Relaxed structures: Im-3m Cs(100) on Pm-3m NbRh3(100)

2 cells of Cs(100) on 5 of NbRh3(100), with [011] along [012]; the film is strained by −0.9% and −0.9% in the plane and −0.2% along its normal. The learned potential PET-MAD placed the film on the substrate, for up to three pairs of terminations. DFT then relaxed up to 6 Å on each side of the interface, with the rest of the substrate held and the rest of the film rigid, and the same atoms of each slab alone.

The interface (Cs8Nb15Rh45), relaxed in r2SCAN+rVV10:
68
Lattice="3.8597 7.7194 0 -7.7194 3.8597 0 0 0 34.56" pbc="T T F"
Rh -3.858 1.93 6.808
Rh 0.002 1.93 6.808
Rh -5.787 3.857 6.808
Rh -1.927 3.857 6.808
Rh -3.858 5.789 6.808
Rh 0.002 5.789 6.808
Rh -5.787 7.717 6.808
Rh -1.927 7.717 6.808
Rh 1.932 7.717 6.808
Rh -3.858 9.649 6.808
Nb 0 0 8.564
Rh -1.93 1.929 8.605
Nb -3.859 3.859 8.564
Nb 0 3.859 8.564
Rh -5.79 5.788 8.605
Rh -1.93 5.788 8.605
Rh 1.93 5.788 8.605
Nb -3.859 7.719 8.564
Nb 0 7.719 8.564
Rh -1.93 9.648 8.605
Rh -3.859 1.929 10.54
Rh 0.001 1.929 10.54
Rh -5.791 3.859 10.541
Rh -1.931 3.859 10.541
Rh 1.929 3.859 10.541
Rh -3.859 5.788 10.54
Rh 0.001 5.789 10.54
Rh -1.931 7.719 10.541
Rh 1.929 7.719 10.541
Rh -3.859 9.648 10.54
Nb -7.718 3.859 12.418
Nb -3.858 3.862 12.416
Nb -0.001 3.86 12.417
Nb -3.86 7.717 12.417
Nb 0 7.718 12.416
Rh -1.93 1.929 12.459
Rh -5.791 5.789 12.46
Rh -1.927 5.789 12.46
Rh 1.931 5.79 12.459
Rh -1.928 9.65 12.458
Rh -3.86 1.929 14.426
Rh -0.001 1.927 14.428
Rh -5.784 3.857 14.426
Rh -1.929 3.855 14.42
Rh 1.931 3.863 14.416
Rh -3.86 5.788 14.412
Rh 0.003 5.793 14.423
Rh -1.931 7.727 14.421
Rh 1.93 7.721 14.431
Rh -3.857 9.654 14.427
Nb -3.874 3.817 16.194
Nb 0.007 3.854 16.188
Nb -3.841 7.746 16.183
Nb 0.012 7.736 16.182
Nb -3.86 11.572 16.178
Rh -5.759 5.805 16.32
Rh -1.949 5.787 16.301
Rh -1.906 1.948 16.368
Rh 1.897 5.775 16.355
Rh -1.935 9.652 16.387
Cs -1.567 5.743 19.413
Cs -6.23 5.779 19.54
Cs -4.561 9.656 19.504
Cs -3.455 1.794 19.678
Cs -1.553 4.664 24.059
Cs -3.483 10.453 24.059
Cs -5.372 6.594 27.244
Cs 0.418 8.524 27.244

The strained slab of Im-3m Cs(100) alone (Cs8), relaxed in r2SCAN+rVV10:
8
Lattice="3.8597 7.7194 0 -7.7194 3.8597 0 0 0 23.04" pbc="T T F"
Cs -1.78 4.691 6.789
Cs -3.718 10.472 6.788
Cs -5.687 6.592 9.976
Cs 0.103 8.546 9.975
Cs -1.831 4.674 13.066
Cs -3.761 10.463 13.066
Cs -5.649 6.604 16.252
Cs 0.14 8.534 16.252

The interface (Cs8Nb15Rh45), relaxed in r2SCAN+rVV10:
68
Lattice="3.8597 7.7194 0 -7.7194 3.8597 0 0 0 35.84" pbc="T T F"
Rh -1.93 1.93 6.974
Nb -7.717 3.859 7.021
Nb -3.857 3.859 7.021
Nb 0.002 3.859 7.021
Rh -5.789 5.789 6.974
Rh -1.93 5.789 6.974
Rh 1.93 5.789 6.974
Nb -3.857 7.719 7.021
Nb 0.002 7.719 7.021
Rh -1.93 9.649 6.974
Rh -0.001 1.928 8.832
Rh -5.791 3.86 8.833
Rh -1.932 3.86 8.833
Rh 1.928 3.86 8.833
Rh -3.86 5.788 8.832
Rh -0.001 5.788 8.832
Rh -1.932 7.719 8.833
Rh 1.928 7.719 8.833
Rh -3.86 9.648 8.832
Rh -0.001 9.648 8.832
Nb -0.001 0.001 10.82
Rh -1.929 1.93 10.782
Nb -3.86 3.86 10.82
Nb -0.001 3.86 10.82
Rh -5.789 5.789 10.782
Rh -1.929 5.789 10.782
Rh 1.93 5.789 10.782
Nb -3.86 7.72 10.82
Nb -0.001 7.72 10.82
Rh -1.929 9.649 10.782
Rh 0.002 1.924 12.696
Rh -5.788 3.858 12.7
Rh -1.93 3.857 12.696
Rh -3.859 5.789 12.697
Rh 0.002 5.792 12.695
Rh -5.784 7.72 12.696
Rh -1.93 7.72 12.698
Rh 1.931 7.718 12.696
Rh 0.001 9.647 12.698
Rh -3.857 9.65 12.7
Rh -1.929 1.922 14.62
Rh -5.785 5.786 14.622
Rh -1.929 5.792 14.614
Rh 1.937 5.792 14.621
Rh -1.928 9.645 14.623
Nb -7.71 3.859 14.73
Nb -3.857 3.851 14.717
Nb 0.01 3.857 14.684
Nb -3.856 7.721 14.727
Nb 0.002 7.715 14.724
Rh -1.905 3.864 16.447
Rh 0.002 1.943 16.465
Rh -5.754 3.851 16.48
Rh 1.913 3.86 16.464
Rh -3.852 5.775 16.474
Rh 0.002 5.773 16.459
Rh -1.933 7.712 16.482
Rh 1.944 7.724 16.486
Rh -0.002 9.622 16.477
Rh -3.855 9.662 16.48
Cs -2.919 3.496 19.219
Cs -4.176 7.713 19.181
Cs -7.229 4.266 19.278
Cs 0.045 7.014 19.294
Cs -2.192 2.716 23.907
Cs -4.122 8.506 23.907
Cs -6.011 4.647 27.092
Cs -0.221 6.577 27.092
